Relaxed surfaces of CrSCl (I41/a)

Miller indices refer to the conventional cell with roughly a = 9.7 Å, c = 9.8 Å. A slab's termination, or an adsorbate's site, needn't be the most stable one. Unless it was free, the lattice is the bulk crystal's, which may come from another functional.

A (101) slab (16 Cl, 16 Cr and 16 S atoms, net moment 48 μB), relaxed in r2SCAN+rVV10:
48
Lattice="8.4943 0 0 2.9564 7.9632 0 0 0 26.6571" pbc="T T F"
Cl 3.364 6.636 7.147
Cl 3.483 0.902 7.16
S 6.117 3.014 7.279
Cl 9.039 4.749 7.327
Cr 4.864 4.919 7.496
Cr 4.729 1.792 8.796
Cr 10.423 5.777 8.914
Cr 7.622 3.729 8.968
S 3.51 3.921 9.022
Cl 8.932 1.79 9.065
S 6.271 5.667 9.128
S 9.12 7.817 9.138
S 6.155 2.758 10.52
Cl 3.4 0.855 10.585
S 9.031 4.954 10.626
S 3.271 6.657 10.683
Cr 7.652 6.899 10.74
Cr 7.595 0.828 10.769
Cr 4.845 4.79 10.808
Cl 3.396 3.847 12.406
Cr 10.464 5.712 12.419
Cl 6.234 5.844 12.358
S 9.203 7.715 12.382
Cl 8.835 1.744 12.536
Cl 9.07 4.801 14.121
Cr 7.441 0.833 14.238
Cl 3.176 0.7 14.299
Cl 6.014 2.697 14.251
S 3.164 6.792 14.275
Cr 4.565 1.754 15.849
Cr 10.31 5.716 15.888
Cr 4.715 7.609 15.917
S 8.873 1.59 16.031
S 9.095 7.85 15.974
S 3.255 3.786 16.138
Cl 6.011 5.69 16.072
S 3.139 0.877 17.529
S 3.247 6.691 17.519
S 5.9 2.623 17.635
Cl 8.972 4.755 17.592
Cr 7.482 0.767 17.743
Cr 1.788 2.815 17.689
Cr 4.681 4.752 17.861
Cr 4.546 1.625 19.161
Cl 8.866 1.796 19.33
S 3.293 3.53 19.378
Cl 5.927 5.642 19.497
Cl 9.003 7.871 19.51

A (100) slab (24 Cl, 24 Cr and 24 S atoms, net moment 72 μB), relaxed in r2SCAN+rVV10:
72
Lattice="9.6996 0 0 0 10.0224 0 0 0 26.557" pbc="T T F"
Cl 6.093 5.928 6.785
Cl 1.244 6.6 6.785
Cl 8.419 3.524 6.924
Cl 3.569 9.004 6.924
S 3.723 3.625 7.234
S 8.573 8.903 7.234
S 1.194 1.111 7.292
Cr 8.475 1.2 7.276
Cr 3.625 1.306 7.276
S 6.044 1.395 7.292
Cr 6.069 3.801 7.339
Cr 1.219 8.727 7.339
S 8.435 1.136 9.561
S 3.586 1.37 9.561
Cl 1.199 3.621 9.647
Cr 3.545 3.737 9.598
Cl 3.595 6.113 9.636
Cl 8.445 6.415 9.636
Cr 8.395 8.791 9.598
Cl 6.048 8.907 9.647
Cr 1.169 1.252 9.716
Cr 6.019 1.254 9.716
S 5.918 3.608 9.663
S 1.069 8.92 9.663
Cl 1.234 1.111 12.04
Cl 6.084 1.395 12.04
Cl 8.469 3.902 12.032
Cr 3.651 6.244 11.975
Cr 8.501 6.284 11.975
Cl 3.619 8.626 12.032
Cr 6.133 3.794 12.1
S 3.76 3.886 12.059
S 8.609 8.642 12.059
Cr 1.283 8.734 12.1
S 6.081 6.145 12.198
S 1.231 6.383 12.198
S 3.619 6.145 14.359
S 8.468 6.383 14.359
Cl 8.465 1.111 14.517
Cl 3.615 1.395 14.517
Cr 3.566 3.794 14.457
Cl 1.231 3.902 14.525
S 5.94 3.886 14.498
S 1.09 8.642 14.498
Cl 6.081 8.626 14.525
Cr 8.416 8.734 14.457
Cr 6.048 6.244 14.582
Cr 1.199 6.284 14.582
Cr 3.681 1.254 16.841
Cr 8.53 1.252 16.841
S 3.781 3.608 16.894
Cl 8.501 3.621 16.91
Cl 6.104 6.113 16.921
Cl 1.255 6.415 16.921
Cl 3.651 8.907 16.91
S 8.631 8.92 16.894
S 1.264 1.136 16.996
S 6.114 1.37 16.996
Cr 6.155 3.737 16.959
Cr 1.305 8.791 16.959
Cr 3.631 3.801 19.218
Cr 8.48 8.727 19.218
S 8.506 1.111 19.265
Cr 1.225 1.2 19.281
Cr 6.074 1.306 19.281
S 3.656 1.395 19.265
S 5.976 3.625 19.323
S 1.127 8.903 19.323
Cl 1.28 3.524 19.633
Cl 6.13 9.004 19.633
Cl 3.606 5.928 19.772
Cl 8.456 6.6 19.772

A (112) slab (24 Cl, 24 Cr and 24 S atoms, net moment 72 μB), relaxed in r2SCAN+rVV10:
72
Lattice="8.4943 0 0 0 13.7173 0 0 0 28.2289" pbc="T T F"
Cl 4.722 11.816 7.101
S 2.058 0.124 8.182
Cl 1.862 10.281 8.189
Cr 6.178 10.46 8.279
Cl 7.68 1.732 8.98
S 7.45 8.724 9.039
Cr 3.235 11.973 9.064
Cr 3.416 1.602 9.302
S 7.592 11.953 9.272
Cl 4.761 6.944 9.931
Cr 0.447 0.167 9.957
Cl 4.487 3.491 10.028
Cr 0.456 10.209 10.128
S 4.84 10.4 10.106
S 4.598 13.575 10.165
S 1.828 12.114 10.927
Cr 6.036 8.462 10.954
S 2 1.627 11.077
Cl 1.692 5.1 11.169
Cl 1.749 8.593 11.212
Cr 6.213 12.028 11.207
Cl 7.579 0.018 11.964
S 7.477 10.146 11.956
Cr 3.171 3.531 12.071
Cr 3.257 13.628 12.141
Cl 7.402 3.408 12.236
S 7.463 6.943 12.231
Cl 4.701 8.531 12.964
Cl 4.717 12.041 13.04
S 4.451 1.813 13.125
Cr 0.279 5.099 13.082
Cr 0.4 8.593 13.161
S 4.623 5.067 13.254
S 1.894 3.541 14.049
Cl 1.856 13.708 14.028
Cr 5.977 6.925 14.06
Cr 6.015 3.363 14.169
S 1.604 6.747 14.18
Cl 1.641 10.298 14.201
S 7.369 5.221 14.975
Cr 3.098 1.695 15.067
Cr 3.218 5.189 15.147
S 7.541 8.475 15.104
Cl 7.275 11.964 15.189
Cl 7.291 1.757 15.265
S 4.528 3.345 15.998
Cl 4.59 6.88 15.993
Cr 0.24 10.377 16.088
Cr 0.327 6.757 16.158
S 4.515 0.142 16.273
Cl 4.413 10.27 16.265
Cl 1.748 1.695 17.017
Cr 5.778 11.977 17.022
Cl 1.806 5.188 17.06
S 1.498 8.661 17.152
Cr 5.956 1.826 17.275
S 1.67 11.892 17.302
Cr 3.042 0.079 18.101
S 7.394 10.43 18.064
S 7.152 13.605 18.123
Cl 7.505 6.797 18.201
Cl 7.231 3.344 18.297
Cr 3.051 10.121 18.272
Cr 0.082 8.686 18.927
S 4.4 12.053 18.957
S 4.542 1.564 19.19
Cl 4.312 8.556 19.249
Cr 0.262 12.032 19.165
Cr 5.814 13.546 19.95
Cl 1.636 0.007 20.039
S 1.439 10.164 20.047
Cl 7.27 12.189 21.127

A (130) slab (32 Cl, 32 Cr and 32 S atoms, net moment 96 μB), relaxed in r2SCAN+rVV10:
96
Lattice="10.0224 0 0 -5.0112 15.3364 0 0 0 26.4923" pbc="T T F"
Cl -2.036 13.332 6.227
Cl -2.115 7.705 6.605
S 4.202 7.351 7.267
S 6.015 4.745 7.371
Cl 1.503 5.267 7.87
Cr 6.363 6.93 7.896
S 1.184 12.874 7.87
Cr 3.858 5.178 8.067
Cr -1.043 12.819 8.052
Cl 3.584 10.579 8.429
S -1.114 10.674 8.624
Cl 3.854 2.907 8.662
S 8.586 2.966 8.734
Cr 1.24 10.683 8.687
Cr 6.254 2.928 8.856
S 6.465 0.638 9.068
Cl 1.075 0.732 9.391
Cr 3.815 8.408 9.362
Cr 8.722 0.774 9.495
S 1.432 8.399 9.451
Cl 6.185 8.547 9.522
Cl 3.634 13.812 10.033
Cl -1.133 6.087 10.054
Cr 1.276 6.072 10.096
Cr 1.269 13.851 10.072
S 3.647 6.172 10.181
S -1.147 13.794 10.162
S 1.169 11.439 10.847
Cl 6.337 3.869 10.923
Cr 8.737 3.865 10.92
Cl -3.578 11.538 10.926
Cr -1.196 11.458 10.898
S 1.076 3.871 11.069
Cr 1.212 1.507 11.627
Cl 3.597 1.521 11.69
S 8.863 1.615 11.66
Cr 1.288 9.186 11.736
Cl -1.09 9.256 11.713
S 3.644 9.06 11.758
Cl 1.163 14.622 12.308
S 1.361 6.824 12.355
Cr -1.208 14.634 12.436
Cr 3.726 6.812 12.551
Cl 6.108 6.856 12.568
S -3.585 14.633 12.605
Cl 3.944 12.251 13.148
Cr -3.686 12.282 13.155
S -1.32 12.378 13.166
S -1.185 4.492 13.326
Cr 1.181 4.588 13.337
Cl 3.572 4.619 13.345
S 1.079 2.237 13.888
Cl 1.409 10.014 13.924
Cr 3.791 10.058 13.941
Cr 8.725 2.236 14.056
S 6.156 10.046 14.138
Cl 6.354 2.248 14.185
S 3.873 7.81 14.734
Cl 8.932 0.013 14.802
Cl -1.416 7.614 14.779
Cr 6.229 7.684 14.756
S -1.346 15.255 14.833
Cr 1.294 0.026 14.865
S -3.582 12.999 15.423
Cl 1.072 5.332 15.566
Cr -1.31 5.412 15.594
S 6.348 5.431 15.645
Cr -1.22 13.005 15.572
Cl 1.18 13.001 15.57
S 8.664 3.076 16.33
S 3.869 10.698 16.312
Cr 6.248 3.02 16.42
Cl -1.373 10.783 16.438
Cr 6.241 10.798 16.396
Cl 3.883 3.058 16.459
Cr 3.806 0.76 16.997
Cl 1.332 8.323 16.97
S 6.085 8.471 17.041
Cl 1.43 0.802 17.102
Cr 3.702 8.462 17.13
S 6.063 0.896 17.425
Cr 1.263 13.942 17.636
Cr 6.277 6.187 17.806
S -1.069 13.904 17.758
Cl 3.663 13.963 17.831
S -1.392 6.196 17.868
Cl 3.933 6.291 18.064
Cr 8.56 4.051 18.44
Cr 3.658 11.692 18.425
S 6.333 3.996 18.622
Cr 1.153 9.94 18.596
Cl 6.014 11.603 18.622
S 1.502 12.125 19.121
S 3.315 9.519 19.225
Cl -0.39 9.165 19.888
Cl -0.47 3.538 20.265
